Relaxed surfaces of La4Co3O9 (Pnma)

Miller indices refer to the conventional cell with roughly a = 5.5 Å, b = 28.5 Å, c = 5.7 Å. A slab's termination, or an adsorbate's site, needn't be the most stable one. Unless it was free, the lattice is the bulk crystal's, which may come from another functional.

A (100) slab (24 Co, 32 La and 72 O atoms), relaxed in r2SCAN+U with the first 36 atoms held:
128
Lattice="5.6997 0 0 0 28.3974 0 0 0 26.503" pbc="T T F"
O 3.815 2.969 6.719
O 3.814 11.225 6.719
O 4.806 17.482 6.894
O 4.797 25.1 6.89
Co 5.551 2.895 7.708
Co 5.551 11.299 7.708
O 5.044 21.297 7.827
La 3.071 4.828 7.88
La 3.068 9.367 7.88
Co 3.043 17.483 7.879
Co 3.037 25.127 7.89
O 0.337 0.895 8.009
La 2.783 1.297 7.982
La 2.787 12.9 7.981
O 0.339 13.298 8.007
La 5.564 15.627 7.996
La 5.555 26.962 7.991
O 2.264 7.098 8.141
La 0.086 19.178 8.136
La 0.088 23.416 8.134
O 5.303 5.352 8.162
Co 0.325 7.101 8.215
O 5.302 8.85 8.158
O 3.24 15.189 8.17
O 2.458 19.493 8.239
O 2.465 23.115 8.233
O 3.234 27.404 8.176
Co 3.17 21.303 8.365
O 1.53 3.282 8.808
O 1.53 10.915 8.81
O 1.37 17.122 9.061
O 1.353 25.478 9.057
O 4.363 2.888 9.341
O 4.364 11.312 9.342
O 4.184 17.582 9.535
O 4.178 25.03 9.541
Co 2.499 7.099 10.235
O 2.484 0.881 10.527
Co 2.788 3.069 10.531
La 5.541 4.819 10.544
La 5.538 9.377 10.546
Co 2.787 11.128 10.531
O 2.483 13.318 10.526
O 3.485 21.299 10.5
La 0.069 1.356 10.62
O 3.17 5.293 10.551
O 3.171 8.905 10.55
La 0.07 12.839 10.617
La 2.946 15.624 10.603
La 2.942 26.972 10.604
O 5.367 15.123 10.679
Co 0.05 17.317 10.695
Co 0.047 25.281 10.698
O 5.365 27.473 10.696
O 0.562 7.099 10.777
La 2.765 19.091 10.768
O 0.411 19.53 10.759
O 0.413 23.065 10.755
La 2.766 23.505 10.778
Co 5.373 21.299 11.113
O 1.244 3.273 11.738
O 1.244 10.923 11.74
O 1.58 17.122 11.945
O 1.579 25.469 11.948
O 4.116 2.922 12.057
O 4.116 11.274 12.055
O 4.452 17.472 12.26
O 4.452 25.12 12.267
Co 0.326 7.098 12.888
La 2.932 4.89 13.228
O 5.286 5.331 13.245
O 5.286 8.864 13.245
La 2.93 9.308 13.231
O 5.134 21.297 13.223
O 0.327 0.924 13.316
Co 5.647 3.116 13.307
Co 5.646 11.081 13.306
O 0.327 13.273 13.318
La 2.75 1.426 13.402
La 2.75 12.774 13.398
La 5.626 15.559 13.384
La 5.624 27.038 13.385
O 2.211 7.1 13.499
O 3.214 15.078 13.476
Co 2.91 17.268 13.47
La 0.158 19.019 13.454
O 2.525 19.492 13.456
O 2.524 23.102 13.455
La 0.157 23.576 13.461
Co 2.908 25.327 13.474
O 3.211 27.515 13.476
Co 3.2 21.297 13.774
O 1.516 3.38 14.462
O 1.514 10.817 14.463
O 1.332 17.085 14.657
O 1.331 25.509 14.662
O 4.33 2.922 14.943
O 4.328 11.275 14.938
O 4.165 17.478 15.19
O 4.168 25.113 15.193
Co 2.533 7.1 15.637
O 2.454 0.988 15.834
O 3.24 5.29 15.759
O 3.239 8.909 15.76
O 2.456 13.205 15.832
O 0.39 19.54 15.843
Co 5.373 21.294 15.797
O 0.395 23.044 15.844
La 5.614 4.983 15.864
La 5.613 9.214 15.864
O 3.434 21.296 15.867
La 0.134 1.429 16.008
La 0.132 12.769 16.004
O 5.359 15.098 15.994
La 2.91 15.495 16.022
La 2.91 27.099 16.023
O 5.354 27.499 15.998
Co 2.657 3.286 16.121
Co 2.654 10.917 16.121
La 2.626 19.026 16.121
La 2.625 23.567 16.125
O 0.663 7.099 16.191
Co 0.145 17.098 16.291
Co 0.145 25.502 16.296
O 0.892 3.288 17.105
O 0.89 10.911 17.105
O 1.883 17.169 17.281
O 1.881 25.424 17.285
